Relaxed structures from a DFT study of SiH2I adsorbed on Si-terminated IrSi(011) (axes b < a < c)

They can include metastable forms and reference structures, such as a clean host or a free molecule. Learned potentials proposed many of the starting structures, and made any amorphous part.

A slab (H2IIr48Si49), relaxed in rev-vdW-DF2 with the first 48 atoms held:
100
Lattice="13.176 0 0 -5.5698 11.9409 0 0 0 22.5" pbc="T T F"
Si 6.923 2.416 6
Si -0.296 2.818 6
Si 2.237 5.401 6
Si 8.194 5.803 6
Si -2.449 8.386 6
Si 3.507 8.788 6
Si 6.04 11.371 6
Si -1.179 11.774 6
Ir 0.398 0.6 6.788
Ir 4.62 2.107 6.788
Ir 8.888 3.585 6.788
Ir -0.066 5.092 6.788
Ir 4.201 6.571 6.788
Ir 8.423 8.078 6.788
Ir -0.485 9.556 6.788
Ir 3.737 11.063 6.788
Ir 6.696 0.194 7.05
Ir 10.963 1.672 7.05
Ir 2.009 3.179 7.05
Ir 6.277 4.657 7.05
Ir -2.677 6.164 7.05
Ir 1.59 7.643 7.05
Ir 5.812 9.15 7.05
Ir -3.096 10.628 7.05
Si 2.703 0.961 7.837
Si 8.66 1.364 7.837
Si 11.193 3.947 7.837
Si 3.973 4.349 7.837
Si 6.506 6.932 7.837
Si -0.713 7.334 7.837
Si 1.82 9.917 7.837
Si 7.777 10.319 7.837
Si 12.434 0.724 8.916
Si 5.215 1.126 8.916
Si 7.747 3.709 8.916
Si 0.528 4.111 8.916
Si 3.061 6.694 8.916
Si 9.018 7.096 8.916
Si -1.625 9.68 8.916
Si 4.331 10.082 8.916
Ir 10.131 0.415 9.704
Ir 1.222 1.894 9.704
Ir 5.444 3.401 9.704
Ir 9.712 4.879 9.704
Ir 0.758 6.386 9.704
Ir 5.025 7.864 9.704
Ir -3.929 9.371 9.704
Ir 0.339 10.849 9.704
Ir 7.522 1.499 9.903
Ir 2.842 4.491 9.917
Ir 7.116 5.966 9.916
Ir -1.849 7.472 9.914
Ir 2.426 8.944 9.91
Ir 6.645 10.46 9.911
Ir -2.271 11.935 9.915
Ir -1.382 2.98 9.955
Si 3.519 2.27 10.745
Si 9.486 2.664 10.72
Si -1.179 5.274 10.744
Si 4.825 5.636 10.744
Si 7.324 8.245 10.739
Si 0.136 8.623 10.748
Si 2.632 11.228 10.731
Si -4.59 11.62 10.819
Si 0.144 2.152 11.858
Si 6.165 2.509 11.877
Si 8.627 5.14 11.877
Si 1.472 5.5 11.885
Si 3.931 8.116 11.877
Si -3.216 8.482 11.871
Si -0.78 11.101 11.876
Si 5.286 11.469 11.861
Ir 6.852 0.284 12.572
Ir 2.176 3.278 12.603
Ir 6.328 4.839 12.594
Ir -2.513 6.281 12.617
Ir 1.627 7.838 12.603
Ir 5.99 9.264 12.572
Ir -3.09 10.826 12.607
Ir 11.05 1.833 12.695
Ir 4.224 1.356 12.81
Ir 8.413 2.869 12.806
Ir -0.478 4.345 12.787
Ir 3.715 5.876 12.814
Ir 8.009 7.316 12.808
Ir -0.988 8.863 12.809
Ir 3.338 10.313 12.771
Ir 7.512 11.857 13.133
Si 4.442 3.641 13.404
Si 10.346 4.087 13.429
Si -0.251 6.62 13.411
Si 5.686 7.042 13.422
Si 8.262 9.568 13.431
Si 0.993 10.029 13.414
Si 9.057 0.639 13.482
Si 1.945 1.083 13.454
Si 11.84 1.197 14.768
H 7.011 11.598 14.821
H -0.651 2.006 15.815
I 9.756 0.381 16.16

A slab (H2IIr48Si49), relaxed in rev-vdW-DF2 with the first 48 atoms held:
100
Lattice="13.176 0 0 -5.5698 11.9409 0 0 0 22.5" pbc="T T F"
Si 6.923 2.416 6
Si -0.296 2.818 6
Si 2.237 5.401 6
Si 8.194 5.803 6
Si -2.449 8.386 6
Si 3.507 8.788 6
Si 6.04 11.371 6
Si -1.179 11.774 6
Ir 0.398 0.6 6.788
Ir 4.62 2.107 6.788
Ir 8.888 3.585 6.788
Ir -0.066 5.092 6.788
Ir 4.201 6.571 6.788
Ir 8.423 8.078 6.788
Ir -0.485 9.556 6.788
Ir 3.737 11.063 6.788
Ir 6.696 0.194 7.05
Ir 10.963 1.672 7.05
Ir 2.009 3.179 7.05
Ir 6.277 4.657 7.05
Ir -2.677 6.164 7.05
Ir 1.59 7.643 7.05
Ir 5.812 9.15 7.05
Ir -3.096 10.628 7.05
Si 2.703 0.961 7.837
Si 8.66 1.364 7.837
Si 11.193 3.947 7.837
Si 3.973 4.349 7.837
Si 6.506 6.932 7.837
Si -0.713 7.334 7.837
Si 1.82 9.917 7.837
Si 7.777 10.319 7.837
Si 12.434 0.724 8.916
Si 5.215 1.126 8.916
Si 7.747 3.709 8.916
Si 0.528 4.111 8.916
Si 3.061 6.694 8.916
Si 9.018 7.096 8.916
Si -1.625 9.68 8.916
Si 4.331 10.082 8.916
Ir 10.131 0.415 9.704
Ir 1.222 1.894 9.704
Ir 5.444 3.401 9.704
Ir 9.712 4.879 9.704
Ir 0.758 6.386 9.704
Ir 5.025 7.864 9.704
Ir -3.929 9.371 9.704
Ir 0.339 10.849 9.704
Ir 7.524 1.499 9.916
Ir -1.373 2.979 9.917
Ir 2.842 4.487 9.915
Ir 7.103 5.965 9.909
Ir -1.851 7.471 9.903
Ir 6.646 10.463 9.912
Ir -2.258 11.939 9.918
Ir 2.42 8.946 9.959
Si 9.509 2.652 10.745
Si -1.168 5.258 10.73
Si 7.325 8.24 10.742
Si 0.111 8.641 10.72
Si -4.547 11.607 10.749
Si 3.516 2.275 10.752
Si 4.781 5.654 10.817
Si 2.63 11.24 10.757
Si 0.139 2.151 11.879
Si 6.157 2.514 11.871
Si 8.59 5.132 11.869
Si 1.51 5.488 11.854
Si 3.944 8.121 11.864
Si -3.208 8.498 11.876
Si -0.746 11.13 11.876
Si 5.277 11.475 11.882
Ir 6.869 0.318 12.626
Ir 11.003 1.869 12.602
Ir 2.188 3.303 12.605
Ir 6.282 4.866 12.588
Ir -2.53 6.264 12.565
Ir 5.991 9.257 12.583
Ir -3.042 10.825 12.61
Ir 1.66 7.791 12.71
Ir 4.209 1.361 12.825
Ir 8.386 2.895 12.806
Ir -0.469 4.345 12.792
Ir 8.031 7.332 12.813
Ir -0.958 8.865 12.811
Ir 3.33 10.314 12.806
Ir 7.518 11.853 12.818
Ir 3.72 5.913 13.18
Si 9.127 0.66 13.42
Si 1.883 1.077 13.437
Si 4.463 3.619 13.431
Si 10.362 4.059 13.406
Si -0.318 6.619 13.362
Si 8.247 9.618 13.409
Si 0.976 10.069 13.426
Si 5.76 7.064 13.453
H 3.474 5.573 14.831
Si 2.373 7.057 14.816
H 1.436 6.383 15.772
I 3.495 8.781 16.237

A slab (H2IIr48Si49), relaxed in rev-vdW-DF2 with the first 48 atoms held:
100
Lattice="13.176 0 0 -5.5698 11.9409 0 0 0 22.5" pbc="T T F"
Si 6.923 2.416 6
Si -0.296 2.818 6
Si 2.237 5.401 6
Si 8.194 5.803 6
Si -2.449 8.386 6
Si 3.507 8.788 6
Si 6.04 11.371 6
Si -1.179 11.774 6
Ir 0.398 0.6 6.788
Ir 4.62 2.107 6.788
Ir 8.888 3.585 6.788
Ir -0.066 5.092 6.788
Ir 4.201 6.571 6.788
Ir 8.423 8.078 6.788
Ir -0.485 9.556 6.788
Ir 3.737 11.063 6.788
Ir 6.696 0.194 7.05
Ir 10.963 1.672 7.05
Ir 2.009 3.179 7.05
Ir 6.277 4.657 7.05
Ir -2.677 6.164 7.05
Ir 1.59 7.643 7.05
Ir 5.812 9.15 7.05
Ir -3.096 10.628 7.05
Si 2.703 0.961 7.837
Si 8.66 1.364 7.837
Si 11.193 3.947 7.837
Si 3.973 4.349 7.837
Si 6.506 6.932 7.837
Si -0.713 7.334 7.837
Si 1.82 9.917 7.837
Si 7.777 10.319 7.837
Si 12.434 0.724 8.916
Si 5.215 1.126 8.916
Si 7.747 3.709 8.916
Si 0.528 4.111 8.916
Si 3.061 6.694 8.916
Si 9.018 7.096 8.916
Si -1.625 9.68 8.916
Si 4.331 10.082 8.916
Ir 10.131 0.415 9.704
Ir 1.222 1.894 9.704
Ir 5.444 3.401 9.704
Ir 9.712 4.879 9.704
Ir 0.758 6.386 9.704
Ir 5.025 7.864 9.704
Ir -3.929 9.371 9.704
Ir 0.339 10.849 9.704
Ir -1.38 2.974 9.916
Ir 2.845 4.481 9.91
Ir 7.114 5.968 9.912
Ir -1.848 7.478 9.917
Ir 2.425 8.944 9.903
Ir 6.646 10.463 9.918
Ir -2.263 11.935 9.915
Ir 7.526 1.497 9.96
Si -1.175 5.261 10.745
Si 4.814 5.643 10.742
Si 7.313 8.249 10.749
Si 0.131 8.627 10.73
Si 2.656 11.216 10.72
Si 3.545 2.245 10.818
Si 9.516 2.657 10.757
Si -4.553 11.612 10.752
Si 0.118 2.165 11.871
Si 6.135 2.531 11.864
Si 8.611 5.156 11.882
Si 1.462 5.477 11.869
Si 3.929 8.149 11.876
Si -3.237 8.499 11.879
Si -0.792 11.152 11.854
Si 5.274 11.492 11.875
Ir 11.003 1.882 12.626
Ir 2.196 3.273 12.59
Ir 6.298 4.866 12.583
Ir -2.516 6.284 12.602
Ir 1.619 7.819 12.565
Ir 5.968 9.283 12.61
Ir -3.059 10.842 12.604
Ir 6.801 0.321 12.711
Ir 8.382 2.9 12.806
Ir -0.479 4.346 12.806
Ir 3.691 5.901 12.813
Ir 8.006 7.347 12.819
Ir -0.992 8.875 12.792
Ir 3.311 10.342 12.811
Ir 7.502 11.853 12.825
Ir 4.228 1.395 13.177
Si 9.155 0.664 13.426
Si 1.835 1.097 13.431
Si 10.358 4.073 13.42
Si -0.259 6.629 13.406
Si 5.672 7.063 13.409
Si 8.228 9.625 13.437
Si 1.005 9.974 13.362
Si 4.409 3.729 13.452
Si 5.835 0.659 14.817
H 4.036 1.028 14.832
H 0.056 11.468 15.777
I 6.921 2.41 16.235

A slab (H2IIr48Si49), relaxed in rev-vdW-DF2 with the first 48 atoms held:
100
Lattice="13.176 0 0 -5.5698 11.9409 0 0 0 22.5" pbc="T T F"
Si 6.923 2.416 6
Si -0.296 2.818 6
Si 2.237 5.401 6
Si 8.194 5.803 6
Si -2.449 8.386 6
Si 3.507 8.788 6
Si 6.04 11.371 6
Si -1.179 11.774 6
Ir 0.398 0.6 6.788
Ir 4.62 2.107 6.788
Ir 8.888 3.585 6.788
Ir -0.066 5.092 6.788
Ir 4.201 6.571 6.788
Ir 8.423 8.078 6.788
Ir -0.485 9.556 6.788
Ir 3.737 11.063 6.788
Ir 6.696 0.194 7.05
Ir 10.963 1.672 7.05
Ir 2.009 3.179 7.05
Ir 6.277 4.657 7.05
Ir -2.677 6.164 7.05
Ir 1.59 7.643 7.05
Ir 5.812 9.15 7.05
Ir -3.096 10.628 7.05
Si 2.703 0.961 7.837
Si 8.66 1.364 7.837
Si 11.193 3.947 7.837
Si 3.973 4.349 7.837
Si 6.506 6.932 7.837
Si -0.713 7.334 7.837
Si 1.82 9.917 7.837
Si 7.777 10.319 7.837
Si 12.434 0.724 8.916
Si 5.215 1.126 8.916
Si 7.747 3.709 8.916
Si 0.528 4.111 8.916
Si 3.061 6.694 8.916
Si 9.018 7.096 8.916
Si -1.625 9.68 8.916
Si 4.331 10.082 8.916
Ir 10.131 0.415 9.704
Ir 1.222 1.894 9.704
Ir 5.444 3.401 9.704
Ir 9.712 4.879 9.704
Ir 0.758 6.386 9.704
Ir 5.025 7.864 9.704
Ir -3.929 9.371 9.704
Ir 0.339 10.849 9.704
Ir 7.517 1.5 9.914
Ir -1.38 2.966 9.906
Ir 7.124 5.965 9.903
Ir -1.86 7.46 9.89
Ir 6.64 10.459 9.912
Ir -2.258 11.934 9.912
Ir 2.865 4.523 9.967
Ir 2.41 8.937 9.961
Si 3.504 2.274 10.746
Si 9.503 2.649 10.741
Si -1.165 5.248 10.728
Si 4.854 5.65 10.694
Si 7.32 8.247 10.735
Si 0.106 8.619 10.717
Si 2.618 11.239 10.74
Si -4.552 11.606 10.735
Si 0.097 2.129 11.884
Si 6.123 2.469 11.883
Si 8.573 5.102 11.879
Si 1.39 5.495 11.894
Si 3.882 8.1 11.851
Si -3.231 8.457 11.868
Si -0.772 11.085 11.88
Si 5.243 11.437 11.882
Ir 6.245 4.82 12.538
Ir -2.537 6.234 12.507
Ir 6.836 0.273 12.617
Ir 10.965 1.837 12.583
Ir 2.134 3.254 12.593
Ir 5.949 9.212 12.581
Ir -3.078 10.784 12.571
Ir 4.181 1.325 12.801
Ir 8.358 2.874 12.795
Ir -0.509 4.329 12.786
Ir 8 7.302 12.785
Ir 1.624 7.747 12.823
Ir -0.984 8.809 12.776
Ir 3.299 10.286 12.777
Ir 7.482 11.813 12.789
Ir 3.647 5.81 12.858
Si 9.094 0.623 13.413
Si 1.845 1.038 13.411
Si 4.397 3.587 13.441
Si 10.34 4.036 13.412
Si 5.678 6.999 13.383
Si 8.213 9.582 13.404
Si 0.953 10.009 13.431
Si -0.37 6.583 13.66
Si 2.815 7.067 14.728
H 3.701 8.079 15.39
H 2.286 6.155 15.785
I -0.81 6.705 16.134
